Relaxed structures from a DFT study of Cl on N's site in ScAl7N8 (Cm)

They can include metastable forms and reference structures, such as a clean host or a free molecule. Learned potentials proposed many of the starting structures, and made any amorphous part.

A periodic cell (Al28ClN31Sc4, charge -1, atomic moments summing to 0.5 μB), relaxed in r2SCAN:
64
Lattice="-5.0116 6.3218 5.4805 5.0116 6.3218 -5.4805 -5.0257 6.3218 -5.484" pbc="T T T"
Al -0.154 10.917 -8.288
N -0.616 9.381 -7.378
Al -2.462 9.4 -7.306
Al -2.625 12.634 -7.344
N -0.434 12.635 -7.334
Sc -4.788 12.634 -5.579
N 1.999 6.313 -5.468
N -3.001 9.462 -5.46
N 2.07 9.514 -5.506
Al -4.966 9.552 -5.497
Al -4.965 15.717 -5.497
N -3 15.807 -5.46
N -2.887 6.313 -5.448
Al 0.046 6.313 -5.384
Sc 0.007 9.437 -5.445
N -2.693 12.634 -5.422
Al -0.224 12.635 -5.343
Al 2.606 7.946 -4.627
N -5.58 8.024 -4.603
N -5.58 17.245 -4.603
Al -2.451 7.874 -4.47
N -5.606 11.017 -4.5
Al -2.441 11.02 -4.497
Al -2.44 14.248 -4.498
N -5.606 14.252 -4.5
N -0.53 7.783 -4.362
N -0.593 11.072 -4.433
N -3.274 4.647 -2.765
N 2.193 4.629 -2.811
Al -5.165 8.03 -2.808
N -3.273 7.979 -2.765
N 2.193 7.996 -2.811
N -3.072 11.044 -2.71
Al -4.974 11.079 -2.74
Al 0.049 11.064 -2.705
Al -4.974 14.191 -2.74
N -3.072 14.226 -2.711
Al 0.285 4.741 -2.629
Al 0.285 7.884 -2.628
Cl -1.31 6.311 -1.878
N -5.626 9.566 -1.899
N -0.608 12.635 -1.926
Al -2.456 3.192 -1.847
N -0.515 3.159 -1.841
Al -3.443 6.313 -1.796
Al -2.455 9.434 -1.846
Al -7.473 9.546 -1.826
N -0.515 9.468 -1.841
Al -7.425 12.635 -1.8
N -5.517 12.635 -1.774
Al -2.492 12.635 -1.843
N -2.941 9.433 -0.025
Sc -5.004 9.51 0.035
Sc -9.976 12.634 -0.004
N -3.293 6.313 0.114
Al -2.484 4.774 0.93
Al -2.484 7.852 0.931
Al -2.405 11.001 0.853
N -5.604 7.876 1.047
Al -7.463 11.073 1.01
N -5.541 11.164 1.117
N -3.059 4.773 2.777
Al -4.963 7.884 2.776
N -3.06 7.852 2.778

A periodic cell (Al28ClN31Sc4, charge +1, atomic moments summing to 0.5 μB), relaxed in r2SCAN:
64
Lattice="-5.0116 6.3218 5.4805 5.0116 6.3218 -5.4805 -5.0257 6.3218 -5.484" pbc="T T T"
Al -0.034 10.976 -8.287
N -0.647 9.46 -7.448
Al -2.503 9.449 -7.325
Al -2.39 12.647 -7.315
N -0.4 12.644 -7.316
N -2.955 6.335 -5.484
Al 0.035 6.328 -5.467
N 1.985 6.323 -5.475
Al -4.989 9.489 -5.452
N -3.038 9.482 -5.475
Sc -0.008 9.504 -5.54
N 2.052 9.491 -5.475
N -2.912 12.634 -5.499
Al -4.994 15.801 -5.476
N -3.056 15.804 -5.467
Al -0.038 12.627 -5.378
Sc -4.94 12.626 -5.334
Al 2.566 7.916 -4.575
N -0.572 7.843 -4.51
Al -2.473 7.89 -4.547
N -5.613 8.005 -4.512
N -5.609 10.973 -4.468
Al -2.462 11.051 -4.534
N -0.596 11.119 -4.478
Al -2.479 14.23 -4.533
N -5.599 14.305 -4.503
N -5.605 17.294 -4.549
Al 0.24 4.281 -3.013
Al 0.176 8.155 -2.877
N -3.126 7.941 -2.753
Al -5.03 8.008 -2.775
N -3.149 4.697 -2.743
N 2.031 4.767 -2.724
N 1.999 7.904 -2.724
Al -4.981 11.045 -2.697
N -3.076 11.057 -2.737
Al 0.04 11.126 -2.729
Al -4.99 14.23 -2.73
N -3.094 14.241 -2.729
Cl -0.726 6.269 -2.04
N -0.62 12.672 -1.958
N -5.641 9.505 -1.917
Al -2.434 9.483 -1.855
Al -2.5 12.654 -1.856
N -0.556 3.135 -1.767
Al -2.453 3.163 -1.824
Al -3.16 6.32 -1.821
Al -7.492 9.518 -1.811
N -0.508 9.511 -1.846
Al -7.443 12.635 -1.819
N -5.53 12.647 -1.826
N -2.88 9.463 -0.05
N -3.099 6.316 0.05
Sc -4.97 9.454 0.063
Al -2.468 7.917 0.944
Al -2.446 11.034 0.896
Al -7.502 11.085 0.934
Al -2.474 4.729 0.955
N -5.653 7.774 0.985
N -5.643 11.2 0.95
Al -4.957 7.917 2.707
N -3.071 4.754 2.764
N -3.042 7.859 2.762
Sc -5.007 6.341 5.453

A periodic cell (Al28ClN31Sc4, charge +2), relaxed in r2SCAN:
64
Lattice="-5.0116 6.3218 5.4805 5.0116 6.3218 -5.4805 -5.0257 6.3218 -5.484" pbc="T T T"
Al 0.036 11.046 -8.234
N -0.628 9.483 -7.481
Al -2.484 9.476 -7.398
Al -2.455 12.639 -7.298
N -0.522 12.616 -7.27
Al -2.522 15.796 -7.316
Al -4.799 9.744 -5.654
N -2.856 6.335 -5.489
N -2.937 9.485 -5.485
N 1.973 9.482 -5.494
Sc -0.107 9.559 -5.543
N -2.968 12.646 -5.48
Sc -5.038 12.674 -5.456
N -3.041 15.813 -5.463
Al -4.989 15.79 -5.442
N -0.423 7.818 -4.494
Al -2.375 7.884 -4.534
Al 1.893 7.878 -4.547
Cl -5.729 8.022 -4.482
N -5.597 10.943 -4.518
Al -2.45 11.121 -4.513
N -0.591 11.181 -4.474
Al -2.467 14.213 -4.538
N -5.616 14.33 -4.492
N -5.608 17.308 -4.51
Al 0.041 4.79 -2.76
Al -4.976 11.024 -2.75
Al 0.041 11.066 -2.751
Al -4.967 14.24 -2.751
N -3.079 4.724 -2.722
N 1.944 4.762 -2.733
N -3.01 7.905 -2.727
N 1.894 7.88 -2.683
N -3.08 11.042 -2.73
N -3.067 14.234 -2.728
Al -0.012 7.891 -2.644
Al -4.837 7.892 -2.406
N -0.519 3.177 -1.854
N -0.621 6.308 -1.911
N -5.632 9.467 -1.923
Al -7.43 12.647 -1.878
N -5.539 12.631 -1.88
N -0.633 12.636 -1.948
Al -2.457 3.151 -1.821
Al -2.482 6.28 -1.821
Al -2.421 9.513 -1.809
N -0.523 9.506 -1.802
Al -2.525 12.64 -1.846
Sc -9.897 12.467 -0.132
N -3.019 6.312 0.021
Sc -5.021 9.504 0.038
N -2.955 9.478 -0.003
Al -5.059 12.582 -0.043
N -3.11 12.597 -0.017
Al -4.965 6.32 0.068
Al -2.474 4.699 0.935
Al -2.468 7.916 0.938
Al -2.471 11.054 0.929
N -5.598 7.816 0.98
Al -7.468 11.056 0.965
N -5.614 11.161 0.995
Al -4.984 7.88 2.734
N -3.083 7.884 2.746
N -3.063 4.744 2.758

A periodic cell (Al28ClN31Sc4), relaxed in r2SCAN:
64
Lattice="-5.0116 6.3218 5.4805 5.0116 6.3218 -5.4805 -5.0257 6.3218 -5.484" pbc="T T T"
Al 0.049 11.061 -8.25
N -0.598 9.478 -7.544
Al -2.451 9.504 -7.436
N -0.494 12.646 -7.283
Al -2.458 12.663 -7.295
Al -2.528 15.763 -7.315
Sc -4.785 6.395 -5.506
Al -4.686 9.426 -5.492
N 1.816 9.483 -5.506
N -2.714 9.618 -5.542
Sc -0.292 9.575 -5.539
N -2.949 12.666 -5.467
N -3.033 15.798 -5.454
Sc -5.025 12.585 -5.44
Al -4.983 15.834 -5.44
Al -2.596 7.916 -4.558
N -0.436 7.803 -4.472
Al 1.612 7.838 -4.535
N -5.568 10.816 -4.534
Al -2.397 11.176 -4.499
Al -2.453 14.22 -4.529
N -5.579 14.312 -4.526
N -5.575 17.387 -4.537
N -0.545 11.242 -4.425
Al -4.969 10.988 -2.77
Al -4.941 14.228 -2.772
N -3.065 4.716 -2.715
Al 0.053 4.732 -2.706
N 1.961 4.78 -2.746
N -3.064 11.037 -2.729
Al 0.059 11.093 -2.696
N -3.043 14.223 -2.718
Al -4.82 7.898 -2.639
N -2.931 7.903 -2.637
Al -0.106 7.88 -2.598
N 1.771 7.875 -2.61
N -0.623 6.259 -1.881
N -5.618 9.428 -1.947
Al -7.413 12.615 -1.91
N -5.539 12.612 -1.939
N -0.612 12.649 -1.868
Al -2.464 3.138 -1.766
N -0.495 3.138 -1.771
Al -2.473 6.262 -1.793
Al -2.404 9.521 -1.781
N -0.529 9.529 -1.785
Al -2.528 12.633 -1.794
N -2.984 6.291 0.049
Sc -4.982 9.474 0.012
N -2.916 9.483 0.028
Al -5.223 12.541 -0.04
N -3.275 12.543 -0.046
N -7.703 12.58 -0.043
Al -4.927 6.338 0.061
Al -2.479 4.621 0.924
Al -2.431 7.907 0.94
Al -2.464 11.106 0.911
N -5.578 7.82 1.001
Al -7.449 11.012 0.975
N -5.604 11.074 1.042
Cl -1.224 1.552 1.052
N -3.047 4.715 2.751
Al -4.983 7.881 2.768
N -3.066 7.881 2.751

A periodic cell (Al28ClN31Sc4, charge -2), relaxed in r2SCAN:
64
Lattice="-5.0116 6.3218 5.4805 5.0116 6.3218 -5.4805 -5.0257 6.3218 -5.484" pbc="T T T"
Al 0.052 11.13 -8.276
N -0.59 9.493 -7.568
Al -2.447 9.52 -7.429
Al -2.447 12.697 -7.296
Al -2.51 15.749 -7.325
N -0.499 12.62 -7.196
Al -4.752 9.297 -5.577
Sc -4.719 6.462 -5.46
N 1.811 9.482 -5.518
N -2.693 9.622 -5.538
Sc -0.316 9.583 -5.55
Sc -5.019 12.546 -5.438
N -2.951 12.67 -5.449
N -3.005 15.807 -5.447
Al -4.965 15.852 -5.436
N -5.579 10.753 -4.566
N -5.568 14.305 -4.556
N -0.438 7.818 -4.475
Al 1.566 7.846 -4.529
Al -2.667 7.918 -4.506
Al -2.397 11.166 -4.498
Al -2.434 14.22 -4.52
N -5.59 17.365 -4.542
N -0.541 11.237 -4.4
Cl 3.658 7.631 -4.254
Al -4.698 7.78 -2.767
Al -4.969 10.935 -2.802
Al -4.947 14.237 -2.796
N -3.059 4.734 -2.72
Al 0.055 4.756 -2.743
N 1.961 4.802 -2.744
N -3.068 11.043 -2.73
Al 0.063 11.118 -2.672
N -3.055 14.233 -2.725
Al -0.196 7.908 -2.582
N 1.683 7.903 -2.56
N -2.762 7.948 -2.539
N -5.585 9.363 -1.984
N -5.537 12.6 -2.002
N -0.554 3.212 -1.867
N -0.609 6.244 -1.871
Al -7.405 12.631 -1.94
N -0.633 12.653 -1.872
Al -2.475 3.154 -1.783
Al -2.453 6.264 -1.776
N -0.515 9.582 -1.756
Al -2.531 12.646 -1.791
Al -2.379 9.569 -1.737
N -3.337 12.541 -0.075
N -7.615 12.601 -0.075
Al -5.289 12.558 -0.071
Sc -4.99 9.453 -0.013
Al -4.924 6.336 0.089
N -2.971 6.283 0.067
N -2.927 9.502 0.051
Al -2.471 4.597 0.92
Al -2.422 7.919 0.929
Al -2.461 11.14 0.911
N -5.561 7.822 1.033
Al -7.438 11.036 0.974
N -5.597 11.077 1.008
N -3.035 4.716 2.749
N -3.051 7.898 2.731
Al -4.983 7.9 2.841

A periodic cell (Al28ClN31Sc4, charge -1, atomic moments summing to 0.5 μB), relaxed in r2SCAN:
64
Lattice="-5.0116 6.3218 5.4805 5.0116 6.3218 -5.4805 -5.0257 6.3218 -5.484" pbc="T T T"
Al 0.047 11.097 -8.265
N -0.596 9.485 -7.553
Al -2.448 9.509 -7.433
Al -2.456 12.671 -7.29
Al -2.511 15.748 -7.329
N -0.507 12.636 -7.247
Al -4.706 9.37 -5.516
N 1.785 9.507 -5.517
N -2.713 9.623 -5.538
Sc -0.316 9.584 -5.541
N -2.953 12.669 -5.455
N -3.019 15.797 -5.455
Sc -4.742 6.424 -5.443
Sc -5.023 12.572 -5.439
Al -4.977 15.842 -5.437
N -5.571 10.798 -4.551
N -0.436 7.808 -4.475
Al 1.585 7.845 -4.541
Al -2.618 7.914 -4.521
Cl 3.726 7.877 -4.452
Al -2.401 11.174 -4.491
Al -2.444 14.219 -4.52
N -5.575 14.31 -4.536
N -5.595 17.37 -4.536
N -0.549 11.245 -4.407
Al -4.968 10.959 -2.786
Al -4.945 14.23 -2.779
N -3.062 4.726 -2.718
Al 0.052 4.732 -2.718
N 1.958 4.785 -2.742
Al -4.755 7.821 -2.749
N -3.064 11.041 -2.722
Al 0.06 11.11 -2.677
N -3.049 14.228 -2.716
N -2.839 7.926 -2.581
Al -0.136 7.887 -2.593
N 1.746 7.875 -2.603
N -5.595 9.377 -1.986
N -5.537 12.601 -1.966
N -0.612 6.248 -1.879
Al -7.409 12.619 -1.918
N -0.619 12.654 -1.853
Al -2.475 3.149 -1.768
N -0.523 3.164 -1.796
Al -2.46 6.265 -1.784
Al -2.388 9.54 -1.759
N -0.515 9.548 -1.772
Al -2.524 12.639 -1.784
Al -5.258 12.54 -0.05
N -3.306 12.541 -0.051
N -7.651 12.586 -0.05
Sc -4.987 9.454 -0.015
N -2.924 9.488 0.039
Al -4.933 6.339 0.071
N -2.982 6.292 0.057
Al -2.481 4.618 0.921
Al -2.429 7.912 0.939
Al -2.471 11.114 0.912
N -5.57 7.822 1.021
Al -7.438 11.014 0.977
N -5.596 11.061 1.029
N -3.059 7.886 2.746
N -3.041 4.714 2.751
Al -4.984 7.884 2.807

A periodic cell (Al28ClN31Sc4, charge +1, atomic moments summing to 0.5 μB), relaxed in r2SCAN:
64
Lattice="-5.0116 6.3218 5.4805 5.0116 6.3218 -5.4805 -5.0257 6.3218 -5.484" pbc="T T T"
Al 0.033 11.053 -8.252
N -0.616 9.476 -7.52
Al -2.469 9.484 -7.417
Al -2.47 12.638 -7.277
Al -2.535 15.78 -7.293
N -0.523 12.606 -7.236
Al -4.753 9.504 -5.605
N -2.818 9.548 -5.503
N 1.89 9.468 -5.492
Sc -0.201 9.575 -5.549
N -2.976 12.65 -5.461
Sc -5.048 12.606 -5.445
Al -5.001 15.827 -5.437
N -3.049 15.801 -5.447
Al -2.423 7.886 -4.572
N -0.419 7.814 -4.479
Al 1.737 7.851 -4.526
N -5.569 10.829 -4.537
Al -2.432 11.146 -4.497
Al -2.469 14.211 -4.527
N -5.595 14.316 -4.516
N -5.586 17.379 -4.53
Cl -5.997 7.927 -4.362
N -0.575 11.204 -4.438
Al -4.973 10.992 -2.764
Al -4.953 14.229 -2.77
N -3.082 4.717 -2.72
Al 0.041 4.768 -2.728
N 1.949 4.767 -2.738
N -3.043 7.896 -2.736
N -3.078 11.035 -2.722
Al 0.041 11.072 -2.714
N -3.058 14.225 -2.718
Al -0.051 7.886 -2.608
N 1.826 7.873 -2.628
Al -4.881 7.877 -2.435
N -0.643 6.294 -1.9
N -5.635 9.456 -1.893
Al -7.405 12.623 -1.906
N -5.528 12.613 -1.922
N -0.63 12.635 -1.914
Al -2.471 3.142 -1.793
N -0.528 3.172 -1.83
Al -2.497 6.269 -1.82
Al -2.43 9.509 -1.807
N -0.544 9.505 -1.796
Al -2.529 12.634 -1.811
Sc -9.796 12.651 -0.115
N -2.999 6.294 0.033
N -2.926 9.475 0.008
N -7.726 12.603 -0.034
Al -5.144 12.555 -0.046
N -3.198 12.577 -0.023
Al -4.946 6.32 0.093
Sc -4.991 9.488 0.058
Al -2.469 4.643 0.93
Al -2.444 7.907 0.939
Al -2.454 11.089 0.916
N -5.592 7.811 1.004
Al -7.456 11.023 0.972
N -5.607 11.119 1.027
N -3.071 7.876 2.745
N -3.058 4.721 2.755
Al -4.985 7.881 2.769

A periodic cell (Al28ClN31Sc4, charge -1, atomic moments summing to 0.4 μB), relaxed in r2SCAN:
64
Lattice="-5.0116 6.3218 5.4805 5.0116 6.3218 -5.4805 -5.0257 6.3218 -5.484" pbc="T T T"
Al 0.083 10.999 -8.153
N -0.623 9.429 -7.429
Al -2.406 12.615 -7.417
Al -2.5 9.446 -7.349
N -0.495 12.621 -7.333
N -2.877 12.617 -5.563
N -3.052 15.697 -5.57
Sc 0.043 9.361 -5.499
N 2.124 9.399 -5.468
Al -4.923 9.516 -5.495
N -3.012 9.513 -5.518
Sc -4.945 12.608 -5.526
Al -4.95 15.693 -5.542
Al 2.841 7.817 -4.608
Al -2.401 11.067 -4.607
N -0.527 11.095 -4.586
Al -2.408 14.188 -4.636
N -0.748 7.793 -4.49
Al -2.645 7.946 -4.506
N -5.574 10.97 -4.531
N -5.569 14.247 -4.546
N -5.288 17.16 -4.484
N -5.302 8.084 -4.438
Al -0.003 4.719 -2.774
N 1.943 4.693 -2.757
Al 0.06 7.831 -2.814
N 1.986 7.859 -2.824
Al 0.085 10.993 -2.831
Al -4.97 11.066 -2.761
N -3.009 11.065 -2.793
Al -5 14.195 -2.782
N -3.066 14.216 -2.825
Al -4.919 7.928 -2.666
N -3.04 7.902 -2.653
N -3.074 4.666 -2.616
N -0.46 12.581 -2.085
N -0.579 6.294 -1.961
Al -7.608 12.615 -1.984
N -5.734 12.645 -1.962
Al -2.321 12.712 -1.952
Al -7.482 9.436 -1.899
N -0.474 9.437 -1.898
N -5.59 9.505 -1.904
Al -2.394 3.065 -1.803
N -0.486 3.117 -1.838
Al -2.462 6.283 -1.839
Al -2.37 9.486 -1.842
Cl -3.777 12.095 -0.236
N -7.894 12.614 -0.051
Al -4.945 6.303 -0.011
N -2.998 6.285 0.003
N -2.768 9.477 0.004
Sc -4.906 9.606 0.02
Al -5.924 12.566 -0.005
Sc -0.139 12.664 -0.023
Al -2.426 4.673 0.896
N -5.537 7.836 0.9
Al -2.409 7.877 0.893
Al -7.761 10.922 0.985
Al -2.168 11.014 1.04
N -5.901 11.03 1.077
N -3.053 4.672 2.68
Al -4.946 7.888 2.667
N -3.075 7.904 2.678

A periodic cell (Al28ClN31Sc4, charge -1, atomic moments summing to 0.4 μB), relaxed in r2SCAN:
64
Lattice="-5.0116 6.3218 5.4805 5.0116 6.3218 -5.4805 -5.0257 6.3218 -5.484" pbc="T T T"
Al 0.06 10.964 -8.079
Al -2.435 12.591 -7.35
N -0.614 9.383 -7.329
Al -2.504 9.452 -7.318
N -0.523 12.592 -7.264
Al -2.526 15.754 -7.286
Cl 1.21 6.494 -5.543
Al -4.966 9.51 -5.473
N -3.07 9.511 -5.503
Sc -4.986 12.597 -5.462
N -2.916 12.594 -5.496
N -3.052 15.688 -5.458
Al -0.955 6.307 -5.424
Sc 0.053 9.301 -5.399
N 2.18 9.352 -5.405
Al -4.958 15.693 -5.44
Al -2.445 11.026 -4.566
N -5.61 10.95 -4.489
N -0.561 11.055 -4.52
Al -2.44 14.141 -4.535
N -5.606 14.243 -4.472
Al 2.83 7.829 -4.392
N -0.896 7.855 -4.358
Al -2.764 7.96 -4.431
N -5.301 8.052 -4.412
N -5.324 17.131 -4.377
N 1.951 4.705 -2.762
N -3.094 11.002 -2.755
Al 0.04 10.992 -2.755
Al 0.015 4.726 -2.748
Al -0.019 7.841 -2.719
N 1.926 7.863 -2.702
Al -5.035 11.023 -2.721
Al -5.011 14.142 -2.701
N -3.052 14.132 -2.706
N -3.078 4.655 -2.571
Al -4.95 7.894 -2.606
N -3.091 7.899 -2.552
N -0.468 12.623 -2.036
N -0.607 6.273 -1.902
N -5.658 9.464 -1.879
Al -2.333 12.504 -1.88
Al -7.65 12.595 -1.931
N -5.776 12.577 -1.907
Al -2.411 3.062 -1.767
N -0.512 3.12 -1.82
Al -2.49 6.276 -1.773
N -0.513 9.442 -1.785
Al -2.419 9.505 -1.738
N -7.922 12.596 0.01
Sc -0.158 12.557 0.034
Al -4.976 6.268 0.056
N -3.028 6.27 0.07
Sc -5.003 9.534 0.055
N -2.909 9.508 0.078
Al -2.196 11.09 0.948
Al -2.449 4.657 0.955
N -5.576 7.795 0.961
Al -2.456 7.896 0.953
Al -7.713 10.932 1.047
N -5.83 11.073 1.07
N -3.103 4.65 2.74
Al -4.956 7.897 2.712
N -3.086 7.901 2.736

A periodic cell (Al28ClN31Sc4, charge -2, atomic moments summing to 0.9 μB), relaxed in r2SCAN:
64
Lattice="-5.0116 6.3218 5.4805 5.0116 6.3218 -5.4805 -5.0257 6.3218 -5.484" pbc="T T T"
Al 0.07 11.005 -8.093
N -0.629 9.428 -7.378
Al -2.422 12.624 -7.409
Al -2.509 9.481 -7.34
N -0.511 12.635 -7.286
Al -2.499 15.767 -7.336
Al -4.941 9.529 -5.473
N -3.036 9.541 -5.51
Sc -4.961 12.622 -5.492
N -2.894 12.624 -5.538
Al -4.964 15.712 -5.497
N -3.069 15.694 -5.525
Sc 0.023 9.348 -5.448
N 2.116 9.389 -5.421
Al -2.429 11.076 -4.571
N -0.551 11.098 -4.559
Al -2.432 14.185 -4.581
Al 2.85 7.804 -4.546
Al -2.737 7.969 -4.464
N -5.598 10.981 -4.509
N -5.591 14.261 -4.513
N -0.836 7.827 -4.431
N -5.267 8.098 -4.403
N -5.232 17.158 -4.408
Al -0.014 4.738 -2.755
N 1.939 4.717 -2.772
Al 0.021 7.853 -2.777
N 1.954 7.882 -2.779
Al 0.066 11.006 -2.801
N -3.057 11.07 -2.767
N -3.069 14.178 -2.757
Al -5.007 11.083 -2.73
Al -5.016 14.186 -2.739
Al -4.931 7.942 -2.622
N -3.059 7.928 -2.582
N -3.083 4.673 -2.543
N -0.401 12.629 -2.122
Al -7.675 12.63 -1.954
N -0.596 6.307 -1.927
N -5.624 9.517 -1.878
N -0.495 9.456 -1.851
N -5.794 12.645 -1.941
Al -2.408 3.051 -1.759
N -0.503 3.139 -1.814
Al -2.48 6.302 -1.79
Al -2.392 9.547 -1.774
Al -2.278 12.637 -1.831
Cl -3.85 12.332 -0.105
Al -4.966 6.316 0.032
N -7.933 12.626 -0.017
Al -5.992 12.586 0.041
Sc -0.213 12.634 -0.024
N -3.019 6.3 0.053
N -2.835 9.508 0.055
Sc -4.951 9.627 0.05
Al -2.444 4.676 0.932
N -5.562 7.858 0.917
Al -2.434 7.913 0.933
Al -7.834 10.938 1.034
Al -2.155 11.109 0.953
N -5.952 11.038 1.113
N -3.077 4.668 2.709
Al -4.949 7.93 2.678
N -3.083 7.942 2.706

A periodic cell (Al56ClN63Sc8, charge +2), relaxed in r2SCAN:
128
Lattice="-10.0372 -6.3218 -0.0035 10.0372 -6.3218 0.0035 0.0141 -6.3218 10.9645" pbc="T T T"
Sc -5.017 -9.48 0.001
N -2.931 -9.528 0.004
Al 0.053 -9.495 0.006
N 1.976 -9.463 0.008
Al -5.748 -6.322 0.016
Cl -3.101 -6.322 0.024
Al 5.043 -6.322 0.024
N 6.996 -6.322 0.008
Sc -5.017 -3.163 0.001
N 1.976 -3.181 0.007
N -2.93 -3.116 0.004
Al 0.054 -3.149 0.006
Al -2.452 -11.107 0.94
Al 7.585 -7.858 0.944
N -0.557 -10.99 0.976
Al 2.494 -10.983 1.006
Al -7.543 -7.983 1.003
N -0.535 -8.009 1.002
N -5.669 -7.852 1.019
Al 2.562 -7.88 0.951
N 4.44 -7.813 0.984
N -5.669 -4.792 1.018
Al 2.562 -4.764 0.951
N 4.44 -4.83 0.984
N -0.535 -4.634 1.001
N -0.557 -1.654 0.976
Al -2.334 -8.23 1.139
Al -2.333 -4.414 1.139
Al 5.05 -7.883 2.748
Al 5.05 -4.76 2.748
N -3.071 -11.078 2.75
Al 0.012 -11.047 2.764
N 1.913 -11.042 2.787
Al -10.025 -7.918 2.76
N -8.124 -7.924 2.783
Al -5.005 -7.887 2.757
N -3.087 -7.906 2.787
Al 0.071 -7.919 2.778
N 1.959 -7.917 2.763
N 6.967 -7.888 2.754
Al -5.005 -4.756 2.757
N -3.086 -4.738 2.786
Al 0.071 -4.725 2.778
N 1.959 -4.727 2.763
N -0.645 -9.475 3.541
N -5.649 -6.322 3.541
N 4.402 -6.322 3.543
N -0.644 -3.168 3.541
Al 2.525 -6.322 3.649
Al -2.442 -12.644 3.662
N -0.53 -12.643 3.67
Al 2.5 -12.644 3.654
Al -7.449 -9.487 3.672
N -5.536 -9.485 3.665
Al -2.524 -9.505 3.687
Al 2.588 -9.479 3.675
N 4.502 -9.48 3.668
Al 7.514 -9.46 3.691
Al -2.426 -6.322 3.673
N -0.514 -6.322 3.66
N -2.954 -12.644 5.484
Al 0.038 -12.644 5.514
N 1.989 -12.644 5.505
Sc 5.012 -12.643 5.486
N -7.968 -9.477 5.482
Al -4.996 -9.48 5.515
N -3.043 -9.474 5.506
Sc 0.001 -9.483 5.479
N 2.069 -9.488 5.485
Al 5.041 -9.485 5.518
N 6.994 -9.491 5.509
Sc 10.039 -9.483 5.482
N -2.953 -6.322 5.478
Al 0.039 -6.322 5.515
N 1.992 -6.322 5.5
Sc 5.005 -6.322 5.481
Al -2.467 -14.236 6.384
Al 2.565 -14.236 6.429
Al -2.467 -11.052 6.384
Al 2.565 -11.051 6.428
Al 7.57 -11.085 6.432
Al -7.484 -11.042 6.412
Al -2.467 -7.881 6.428
Al 2.553 -7.924 6.415
N -0.587 -14.132 6.474
N -0.587 -11.155 6.474
N -5.604 -10.969 6.469
N 4.445 -10.971 6.479
N -5.592 -7.994 6.476
N 4.433 -7.996 6.472
N -0.585 -7.811 6.466
N -0.585 -4.833 6.466
N -3.08 -14.253 8.206
Al 0.072 -14.225 8.216
N 1.961 -14.211 8.24
N -8.113 -11.058 8.219
Al 0.072 -11.063 8.216
N 1.961 -11.077 8.24
Al -4.999 -11.043 8.223
N -3.08 -11.035 8.207
Al 5.061 -11.048 8.235
N 6.973 -11.05 8.246
Al -4.976 -7.918 8.232
N -3.064 -7.916 8.243
Al 0.022 -7.891 8.221
N 1.924 -7.908 8.223
Al 5.038 -7.923 8.226
Al 0.022 -4.753 8.221
Al -2.385 -12.644 8.769
Al -7.507 -12.644 9.021
N -0.579 -12.644 9.014
N -5.628 -9.486 9.037
N 4.409 -9.479 9.04
N -0.597 -6.322 9.05
Al -2.419 -15.814 9.13
N -0.513 -15.798 9.142
Al 2.526 -15.801 9.118
N -5.597 -12.644 9.102
Al 2.601 -12.644 9.134
N 4.511 -12.644 9.147
Al 7.544 -12.644 9.128
Al -2.419 -9.473 9.13
N -0.513 -9.49 9.142
Al 2.526 -9.487 9.118
Sc -9.936 -12.644 10.951
N -7.791 -12.644 10.956
Sc 0.031 -12.644 10.963
N 2.077 -12.644 10.963
